Relaxed surfaces of Na2AgLa2B3O9 (Ima2)

Miller indices refer to the conventional cell with roughly a = 10.3 Å, b = 11.4 Å, c = 7.3 Å. A slab's termination, or an adsorbate's site, needn't be the most stable one. Unless it was free, the lattice is the bulk crystal's, which may come from another functional.

A (101) slab (4 Ag, 12 B, 8 La, 8 Na and 36 O atoms), relaxed in r2SCAN with the first 38 atoms held:
68
Lattice="8.5242 0 0 0.8851 8.4782 0 0 0 27.8391" pbc="T T F"
O 7.216 1.859 9.938
O 4.865 2.077 10.099
O 2.375 4.853 10.094
O 6.679 7.575 10.149
O 2.14 7.227 10.188
B 6.116 2.435 10.542
B 2.765 6.083 10.609
La 3.642 0.047 11.05
La 8.858 3.535 10.961
Na 8.703 8.406 11.121
O 1.839 1.657 11.286
O 6.325 3.393 11.506
O 3.831 6.165 11.496
Ag 3.865 3.662 11.731
Na 6.309 5.685 11.727
B 1.236 1.114 12.419
O 8.501 1.536 12.757
O 4.825 1.31 12.935
O 1.93 0.182 13.146
O 8.185 4.661 13.091
O 5.682 7.426 13.096
O 1.997 4.181 13.185
B 5.283 0.155 13.539
B 0.924 4.922 13.606
La 6.662 2.768 13.958
La 3.537 6.421 14.047
Na 2.966 2.108 14.118
O 4.95 4.46 14.283
O 6.258 0.264 14.503
O 1.117 5.973 14.493
Na 0.011 0.01 14.724
Ag 7.155 6.267 14.728
B 4.348 3.917 15.416
O 4.637 2.621 15.754
O 4.915 7.466 15.932
O 7.712 1.982 16.088
O 3.493 4.704 16.143
O 2.563 7.684 16.093
Na 6.639 5.988 6.5
O 8.207 4.515 6.807
O 5.359 7.712 6.848
O 7.744 2.135 7.111
O 2.962 7.429 7.221
Ag 0.732 0.625 7.321
B 8.438 3.311 7.409
B 4.198 8.008 7.5
La 5.893 0.809 8.118
La 1.33 5.784 8.117
O 7.932 7.196 8.181
O 0.921 3.313 8.385
O 3.433 0.489 8.517
Na 2.84 2.564 9.115
B 7.486 6.736 9.43
O 7.979 5.569 9.909
O 7.577 4.375 16.153
B 8.215 3.197 16.522
B 3.807 8.075 16.528
La 5.609 0.564 16.861
La 1.219 5.636 16.928
O 0.867 3.243 17.23
O 8.447 7.705 17.235
Na 5.684 5.611 17.302
O 3.13 0.591 17.436
Na 2.975 2.76 17.43
Ag 0.697 0.817 17.695
B 7.805 7.001 18.339
O 6.512 7.36 18.533
O 8.518 5.978 18.84

A (101) slab (4 Ag, 12 B, 8 La, 8 Na and 36 O atoms), relaxed in r2SCAN with the first 23 atoms held:
68
Lattice="8.5242 0 0 0.8851 8.4782 0 0 0 27.8391" pbc="T T F"
Na 6.639 5.988 6.5
O 8.207 4.515 6.807
O 5.359 7.712 6.848
O 7.744 2.135 7.111
O 2.962 7.429 7.22
Ag 0.732 0.625 7.32
B 8.438 3.311 7.409
B 4.198 8.008 7.499
La 5.893 0.809 8.117
La 1.33 5.784 8.116
O 7.932 7.196 8.18
O 0.921 3.313 8.384
O 3.433 0.489 8.517
Na 2.84 2.564 9.114
B 7.486 6.736 9.429
O 7.216 1.859 9.938
O 7.979 5.569 9.909
O 4.865 2.077 10.099
O 2.375 4.853 10.093
O 6.679 7.575 10.149
O 2.14 7.227 10.187
B 6.116 2.435 10.542
B 2.765 6.083 10.608
La 8.814 3.511 10.91
La 3.612 0.016 11.027
Na 8.871 8.416 10.977
O 1.888 1.706 11.27
O 6.322 3.399 11.503
O 3.831 6.153 11.496
Na 6.337 5.694 11.678
Ag 3.884 3.67 11.785
B 1.285 1.153 12.412
O 8.537 1.55 12.723
O 4.851 1.304 12.919
O 1.985 0.222 13.135
O 8.279 4.587 13.078
O 5.699 7.414 13.056
O 2.122 4.183 13.314
B 5.315 0.139 13.491
B 0.997 4.911 13.603
La 6.688 2.749 13.936
La 3.61 6.402 14.048
Na 3.018 2.117 14.191
O 6.304 0.23 14.447
O 5.041 4.501 14.434
O 1.135 6.031 14.418
Ag 7.173 6.218 14.679
Na 0.942 8.434 14.773
B 4.485 3.95 15.592
O 4.708 2.613 15.817
O 5.066 7.398 15.914
O 7.68 2.032 16.064
O 2.726 7.544 16.078
O 7.701 4.422 16.216
O 3.717 4.712 16.434
B 8.28 3.199 16.505
B 3.954 7.981 16.517
La 5.712 0.551 16.824
La 1.348 5.583 16.901
O 0.975 3.152 17.145
O 8.586 7.698 17.131
O 3.235 0.514 17.411
Na 5.82 5.641 17.404
Na 3.085 2.701 17.533
Ag 0.814 0.783 17.606
B 8.011 7.056 18.306
O 6.729 7.416 18.558
O 8.768 6.072 18.832

A (101) slab (4 Ag, 12 B, 8 La, 8 Na and 36 O atoms), relaxed in r2SCAN with the first 19 atoms held:
68
Lattice="8.5242 0 0 0.8851 8.4782 0 0 0 27.8391" pbc="T T F"
O 8.518 5.978 6.5
O 6.512 7.36 6.806
B 7.805 7.001 7.001
Ag 0.697 0.817 7.645
O 3.13 0.591 7.903
Na 2.975 2.76 7.91
Na 5.684 5.611 8.038
O 0.867 3.243 8.109
O 8.447 7.705 8.105
La 1.219 5.636 8.412
La 5.609 0.564 8.479
B 8.215 3.197 8.818
B 3.807 8.075 8.811
O 7.577 4.375 9.186
O 3.493 4.704 9.196
O 2.563 7.684 9.246
O 7.712 1.982 9.252
O 4.915 7.466 9.407
O 4.637 2.621 9.586
B 4.379 3.935 9.905
Na 9.375 8.467 10.576
Ag 7.102 6.231 10.696
O 6.207 0.243 10.857
O 1.065 6.015 10.901
O 5.005 4.49 11.016
Na 2.925 2.077 11.178
La 3.524 6.415 11.276
La 6.662 2.741 11.39
B 0.919 4.905 11.735
B 5.245 0.151 11.846
O 2.023 4.17 12.063
O 1.924 0.181 12.233
O 8.194 4.601 12.258
O 5.647 7.421 12.283
O 4.793 1.309 12.436
O 8.495 1.544 12.581
B 1.22 1.125 12.937
Ag 3.862 3.605 13.501
Na 6.257 5.68 13.672
O 6.282 3.385 13.84
O 3.837 6.074 13.781
O 1.796 1.656 14.099
La 4.431 8.457 14.343
La 8.762 3.512 14.419
Na 8.955 8.373 14.487
B 2.798 5.986 14.687
B 6.082 2.414 14.795
O 2.381 4.768 15.21
O 2.232 7.139 15.156
O 7.183 1.786 15.331
O 4.845 2.1 15.313
O 6.493 7.545 15.323
O 7.964 5.637 15.415
B 7.422 6.764 15.948
Na 2.799 2.591 16.18
O 3.339 0.528 16.868
O 0.856 3.319 16.937
La 5.808 0.834 17.234
La 1.324 5.777 17.197
O 7.958 7.255 17.151
B 8.382 3.335 17.924
B 4.128 8.025 17.862
Ag 0.666 0.646 18.048
O 2.896 7.435 18.146
O 7.675 2.169 18.223
O 8.176 4.546 18.519
O 5.302 7.713 18.488
Na 6.629 6.032 18.859

A (101) slab with OH added as an adsorbate (4 Ag, 12 B, 1 H, 8 La, 8 Na and 37 O atoms, net moment 1 μB), relaxed in r2SCAN with the first 19 atoms held:
70
Lattice="8.5242 0 0 0.8851 8.4782 0 0 0 27.8391" pbc="T T F"
O 8.518 5.978 6.5
O 6.512 7.36 6.806
B 7.805 7.001 7.001
Ag 0.697 0.817 7.645
O 3.13 0.591 7.903
Na 2.975 2.76 7.91
Na 5.684 5.611 8.038
O 0.867 3.243 8.109
O 8.447 7.705 8.105
La 1.219 5.636 8.412
La 5.609 0.564 8.479
B 8.215 3.197 8.818
B 3.807 8.075 8.811
O 7.577 4.375 9.186
O 3.493 4.704 9.196
O 2.563 7.684 9.246
O 7.712 1.982 9.252
O 4.915 7.466 9.407
O 4.637 2.621 9.586
B 4.378 3.933 9.906
Na 9.383 8.474 10.584
Ag 7.108 6.247 10.677
O 6.214 0.253 10.854
O 1.092 5.995 10.896
O 4.997 4.485 11.02
Na 2.903 2.072 11.168
La 3.538 6.413 11.283
La 6.665 2.749 11.393
B 5.256 0.161 11.843
B 0.902 4.919 11.757
O 1.933 0.163 12.239
O 1.977 4.173 12.16
O 8.159 4.647 12.251
O 5.666 7.429 12.283
O 4.794 1.32 12.43
O 8.544 1.603 12.519
B 1.207 1.088 12.943
Ag 3.877 3.553 13.528
Na 6.335 5.7 13.683
O 3.915 6.035 13.779
O 6.306 3.392 13.866
O 1.708 1.524 14.182
La 4.483 8.448 14.335
La 8.823 3.527 14.375
B 2.929 5.927 14.731
B 6.1 2.446 14.839
Na 8.429 0.069 14.926
O 2.497 4.709 15.243
O 2.407 7.072 15.269
O 7.194 1.837 15.404
O 4.855 2.118 15.352
O 8.086 5.694 15.435
O 6.564 7.565 15.38
B 7.576 6.848 15.931
Na 2.794 2.504 16.464
O 3.424 0.356 16.781
O 0.756 3.356 16.791
O 8.228 7.427 17.064
La 5.805 0.833 17.229
La 1.421 5.719 17.176
B 4.216 7.949 17.847
B 8.439 3.331 17.893
Ag 0.83 0.68 18.235
O 2.963 7.454 18.235
O 7.84 2.131 18.304
O 8.261 4.524 18.537
O 5.393 7.615 18.451
O 2.427 2.035 18.836
Na 6.688 5.957 18.897
H 2.05 2.493 19.597

A (101) slab with OH added as an adsorbate (4 Ag, 12 B, 1 H, 8 La, 8 Na and 37 O atoms, net moment 1 μB), relaxed in r2SCAN with the first 19 atoms held:
70
Lattice="8.5242 0 0 0.8851 8.4782 0 0 0 27.8391" pbc="T T F"
O 8.518 5.978 6.5
O 6.512 7.36 6.806
B 7.805 7.001 7.001
Ag 0.697 0.817 7.645
O 3.13 0.591 7.903
Na 2.975 2.76 7.91
Na 5.684 5.611 8.038
O 0.867 3.243 8.109
O 8.447 7.705 8.105
La 1.219 5.636 8.412
La 5.609 0.564 8.479
B 8.215 3.197 8.818
B 3.807 8.075 8.811
O 7.577 4.375 9.186
O 3.493 4.704 9.196
O 2.563 7.684 9.246
O 7.712 1.982 9.252
O 4.915 7.466 9.407
O 4.637 2.621 9.586
B 4.377 3.932 9.906
Na 9.383 8.473 10.587
Ag 7.105 6.253 10.67
O 6.216 0.26 10.856
O 1.09 6.002 10.889
O 4.995 4.484 11.022
Na 2.885 2.075 11.168
La 3.538 6.413 11.286
La 6.671 2.753 11.388
B 5.255 0.167 11.843
B 0.898 4.937 11.761
O 1.973 4.2 12.183
O 8.153 4.663 12.249
O 1.931 0.143 12.257
O 5.668 7.435 12.284
O 4.788 1.325 12.426
O 8.583 1.643 12.488
B 1.212 1.086 12.946
Ag 3.894 3.542 13.515
Na 6.348 5.697 13.676
O 3.94 6.016 13.779
O 6.324 3.387 13.863
O 1.712 1.518 14.189
La 4.499 8.438 14.337
La 8.839 3.537 14.358
B 2.968 5.907 14.743
B 6.12 2.44 14.836
Na 0.047 0.133 15.12
O 4.875 2.107 15.347
O 2.523 4.691 15.251
O 2.465 7.051 15.298
O 7.214 1.837 15.403
O 8.117 5.699 15.429
O 6.554 7.541 15.4
B 7.605 6.856 15.915
Na 2.817 2.518 16.432
O 3.428 0.366 16.791
O 0.77 3.35 16.795
O 8.284 7.462 17.021
La 5.815 0.828 17.227
La 1.432 5.71 17.179
B 8.444 3.329 17.89
B 4.225 7.953 17.852
Ag 0.85 0.687 18.263
O 7.853 2.128 18.31
O 2.975 7.461 18.251
O 5.406 7.611 18.447
O 8.248 4.527 18.52
O 2.453 2.027 18.862
Na 6.631 5.904 18.892
H 2.101 2.455 19.652

A (101) slab with O added as an adsorbate (4 Ag, 12 B, 8 La, 8 Na and 37 O atoms), relaxed in r2SCAN with the first 19 atoms held:
69
Lattice="8.5242 0 0 0.8851 8.4782 0 0 0 27.8391" pbc="T T F"
O 8.518 5.978 6.5
O 6.512 7.36 6.806
B 7.805 7.001 7.001
Ag 0.697 0.817 7.645
O 3.13 0.591 7.903
Na 2.975 2.76 7.91
Na 5.684 5.611 8.038
O 0.867 3.243 8.109
O 8.447 7.705 8.105
La 1.219 5.636 8.412
La 5.609 0.564 8.479
B 8.215 3.197 8.818
B 3.807 8.075 8.811
O 7.577 4.375 9.186
O 3.493 4.704 9.196
O 2.563 7.684 9.246
O 7.712 1.982 9.252
O 4.915 7.466 9.407
O 4.637 2.621 9.586
B 4.38 3.933 9.905
Na 9.388 8.471 10.615
Ag 7.093 6.25 10.669
O 6.222 0.258 10.86
O 1.066 6.018 10.878
O 5.005 4.489 11.015
Na 2.836 2.083 11.164
La 3.518 6.401 11.283
La 6.68 2.752 11.385
B 0.896 4.942 11.741
B 5.244 0.173 11.827
O 1.99 4.212 12.123
O 1.919 0.128 12.32
O 8.164 4.658 12.254
O 5.648 7.442 12.273
O 4.765 1.33 12.4
O 8.629 1.699 12.5
B 1.217 1.097 13
Ag 3.872 3.557 13.495
Na 6.321 5.677 13.666
O 6.293 3.37 13.834
O 3.912 6.011 13.761
O 1.732 1.532 14.242
La 4.529 8.408 14.293
La 8.845 3.589 14.372
B 6.117 2.418 14.796
B 2.986 5.921 14.779
O 2.434 4.721 15.193
O 4.879 2.045 15.317
O 7.23 1.84 15.366
O 8.04 5.648 15.37
O 2.639 7.083 15.424
O 6.476 7.5 15.357
Na 0.302 0.259 15.497
B 7.575 6.832 15.835
Na 2.886 2.628 16.382
O 8.282 7.49 16.863
O 0.812 3.291 17.028
La 5.943 0.844 17.145
O 3.562 0.494 17.327
La 1.487 5.751 17.314
O 4.554 6.683 17.811
B 3.79 7.882 17.825
B 8.287 3.506 17.923
O 3.783 5.455 18.156
O 7.409 2.454 18.265
O 2.528 7.819 18.31
Ag 0.439 1.003 18.442
O 8.131 4.747 18.451
Na 5.961 5.064 18.554

A (101) slab with O added as an adsorbate (4 Ag, 12 B, 8 La, 8 Na and 37 O atoms), relaxed in r2SCAN with the first 19 atoms held:
69
Lattice="8.5242 0 0 0.8851 8.4782 0 0 0 27.8391" pbc="T T F"
O 8.518 5.978 6.5
O 6.512 7.36 6.806
B 7.805 7.001 7.001
Ag 0.697 0.817 7.645
O 3.13 0.591 7.903
Na 2.975 2.76 7.91
Na 5.684 5.611 8.038
O 0.867 3.243 8.109
O 8.447 7.705 8.105
La 1.219 5.636 8.412
La 5.609 0.564 8.479
B 8.215 3.197 8.818
B 3.807 8.075 8.811
O 7.577 4.375 9.186
O 3.493 4.704 9.196
O 2.563 7.684 9.246
O 7.712 1.982 9.252
O 4.915 7.466 9.407
O 4.637 2.621 9.586
B 4.379 3.932 9.911
Na 9.392 8.477 10.596
Ag 7.115 6.219 10.67
O 6.238 0.224 10.834
O 1.068 5.961 10.912
O 4.986 4.475 11.039
Na 2.923 2.111 11.168
La 3.509 6.416 11.258
La 6.66 2.721 11.425
B 5.26 0.135 11.797
B 0.887 4.87 11.762
O 1.959 4.108 12.133
O 1.925 0.255 12.202
O 5.652 7.413 12.241
O 8.145 4.595 12.276
O 4.798 1.297 12.376
O 8.479 1.571 12.657
B 1.224 1.161 12.954
Ag 3.826 3.603 13.594
Na 6.149 5.555 13.591
O 3.73 6.126 13.673
O 6.151 3.282 13.936
La 3.648 0 14.236
O 1.795 1.637 14.152
La 8.833 3.603 14.457
Na 8.456 0.214 14.816
B 2.888 6.073 14.758
B 6.074 2.416 15
O 2.414 4.883 15.264
O 7.942 5.59 15.324
O 6.095 7.144 15.275
O 2.537 7.257 15.378
O 4.897 1.906 15.531
O 7.267 2.046 15.613
B 7.338 6.781 15.625
O 8.146 7.657 16.337
Na 2.986 2.786 16.504
O 0.994 3.599 17.04
La 1.208 6.069 17.203
La 6.354 0.926 17.588
B 8.615 3.545 18.071
O 2.872 1.235 18.235
B 4.17 8.394 18.432
O 5.453 8.024 18.514
Ag 0.919 0.655 18.588
O 8.189 2.299 18.59
O 8.142 4.722 18.569
O 3.052 7.541 18.557
O 8.688 8.033 18.851
Na 6.969 6.45 19.303

A (101) slab (4 Ag, 12 B, 8 La, 8 Na and 36 O atoms), relaxed in r2SCAN with the first 19 atoms held:
68
Lattice="8.5242 0 0 0.8851 8.4782 0 0 0 27.8391" pbc="T T F"
O 8.518 5.978 6.5
O 6.512 7.36 6.806
B 7.805 7.001 7.001
Ag 0.697 0.817 7.645
O 3.13 0.591 7.903
Na 2.975 2.76 7.91
Na 5.684 5.611 8.038
O 0.867 3.243 8.109
O 8.447 7.705 8.105
La 1.219 5.636 8.412
La 5.609 0.564 8.479
B 8.215 3.197 8.818
B 3.807 8.075 8.811
O 7.577 4.375 9.186
O 3.493 4.704 9.196
O 2.563 7.684 9.246
O 7.712 1.982 9.252
O 4.915 7.466 9.407
O 4.637 2.621 9.586
B 4.377 3.932 9.907
Na 9.385 8.469 10.608
Ag 7.097 6.259 10.666
O 6.217 0.262 10.862
O 1.079 6.011 10.878
O 4.996 4.485 11.023
Na 2.843 2.071 11.168
La 3.528 6.412 11.29
La 6.68 2.751 11.38
B 5.243 0.175 11.837
B 0.895 4.952 11.756
O 1.978 4.23 12.184
O 8.154 4.67 12.247
O 1.919 0.113 12.307
O 5.658 7.442 12.285
O 4.762 1.332 12.405
O 8.638 1.697 12.466
B 1.216 1.084 12.976
Ag 3.934 3.56 13.466
Na 6.349 5.688 13.659
O 6.345 3.364 13.842
O 3.936 6.005 13.774
O 1.732 1.533 14.211
La 8.845 3.556 14.342
La 4.516 8.419 14.336
B 6.163 2.404 14.81
B 2.982 5.909 14.759
O 2.505 4.696 15.241
O 4.918 2.044 15.3
O 7.266 1.833 15.387
O 8.097 5.651 15.403
O 2.539 7.057 15.354
O 6.469 7.452 15.414
Na 0.354 0.335 15.614
B 7.563 6.801 15.894
Na 2.872 2.578 16.178
O 3.366 0.547 16.946
O 0.918 3.272 16.951
O 8.219 7.395 17
La 5.845 0.813 17.231
La 1.423 5.721 17.21
B 8.447 3.305 17.932
B 4.179 8.035 17.929
O 7.759 2.145 18.308
O 2.955 7.464 18.296
Ag 0.727 0.633 18.44
O 8.215 4.541 18.481
O 5.382 7.685 18.491
Na 6.622 5.953 18.826

A (101) slab with O2H added as an adsorbate (4 Ag, 12 B, 1 H, 8 La, 8 Na and 38 O atoms, net moment 1 μB), relaxed in r2SCAN with the first 19 atoms held:
71
Lattice="8.5242 0 0 0.8851 8.4782 0 0 0 27.8391" pbc="T T F"
O 8.518 5.978 6.5
O 6.512 7.36 6.806
B 7.805 7.001 7.001
Ag 0.697 0.817 7.645
O 3.13 0.591 7.903
Na 2.975 2.76 7.91
Na 5.684 5.611 8.038
O 0.867 3.243 8.109
O 8.447 7.705 8.105
La 1.219 5.636 8.412
La 5.609 0.564 8.479
B 8.215 3.197 8.818
B 3.807 8.075 8.811
O 7.577 4.375 9.186
O 3.493 4.704 9.196
O 2.563 7.684 9.246
O 7.712 1.982 9.252
O 4.915 7.466 9.407
O 4.637 2.621 9.586
B 4.379 3.932 9.906
Na 9.38 8.462 10.613
Ag 7.094 6.255 10.672
O 6.212 0.263 10.861
O 1.069 6.016 10.877
O 5.006 4.488 11.016
Na 2.815 2.068 11.154
La 3.525 6.406 11.284
La 6.675 2.746 11.38
B 0.897 4.939 11.738
B 5.238 0.175 11.836
O 1.984 4.2 12.118
O 1.908 0.095 12.32
O 8.162 4.665 12.256
O 5.667 7.443 12.299
O 4.745 1.333 12.394
O 8.625 1.68 12.47
B 1.201 1.067 12.987
Ag 3.912 3.525 13.472
Na 6.334 5.671 13.664
O 3.928 5.993 13.746
O 6.335 3.342 13.85
O 1.717 1.517 14.22
La 8.838 3.55 14.336
La 4.519 8.435 14.339
B 2.979 5.892 14.729
B 6.167 2.395 14.834
O 2.416 4.693 15.132
O 4.923 2.004 15.299
O 7.275 1.865 15.448
O 2.628 7.029 15.416
O 8.037 5.569 15.489
O 6.446 7.387 15.479
Na 0.45 0.385 15.738
B 7.614 6.792 15.898
Na 2.945 2.706 16.35
O 8.35 7.463 16.885
O 3.34 0.581 16.954
O 0.806 3.305 17.012
La 5.823 0.745 17.239
La 1.607 5.739 17.249
O 3.801 4.519 17.748
Na 5.902 5.578 17.736
B 8.358 3.176 17.927
B 4.17 8.049 17.911
O 2.955 7.513 18.337
O 7.737 2.067 18.417
O 5.38 7.61 18.385
O 7.907 4.444 18.503
Ag 0.711 0.589 18.587
O 3.091 4.42 18.868
H 7.561 4.257 19.383
